Relaxed surfaces of NbScO4 (I41md)

Miller indices refer to the conventional cell with roughly a = 6.7 Å, c = 6.3 Å. A slab's termination, or an adsorbate's site, needn't be the most stable one. Unless it was free, the lattice is the bulk crystal's, which may come from another functional.

A (100) slab (8 Nb, 32 O and 8 Sc atoms), relaxed in r2SCAN:
48
Lattice="6.2802 0 0 0 6.7409 0 0 0 27.6805" pbc="T T F"
O 1.464 0 7.285
O 4.798 0 7.446
Nb 0.077 0 8.42
Sc 3.104 0 8.544
O 0.072 2.097 8.63
O 2.991 2.121 8.598
O 0.072 4.644 8.63
O 2.991 4.62 8.598
Sc 4.666 3.37 8.919
Nb 1.576 3.37 9.005
O 1.466 0 9.941
O 4.678 0 10.065
O 1.597 3.37 10.848
O 4.583 3.37 10.878
Sc 1.55 0 11.929
Nb 4.749 0 11.918
O 6.157 1.3 12.1
O 6.157 5.441 12.1
O 3.196 1.35 12.152
Sc 6.246 3.37 12.244
O 3.196 5.391 12.152
Nb 3.2 3.37 12.367
O 1.64 3.37 13.478
O 4.619 3.37 13.544
O 1.479 0 14.136
O 4.78 0 14.202
Nb 0.06 0 15.314
Sc 3.106 0 15.436
O 0.056 2.021 15.529
O 0.056 4.72 15.529
O 3.017 2.071 15.581
O 3.017 4.67 15.581
Nb 1.609 3.37 15.762
Sc 4.69 3.37 15.751
O 1.443 0 16.803
O 4.737 0 16.832
O 1.538 3.37 17.616
O 4.606 3.37 17.739
Nb 4.716 0 18.675
Sc 1.526 0 18.761
O 3.212 1.274 19.05
O 3.212 5.467 19.05
O 6.131 1.25 19.083
Sc 6.244 3.37 19.137
O 6.131 5.491 19.083
Nb 3.217 3.37 19.26
O 1.658 3.37 20.235
O 4.604 3.37 20.396
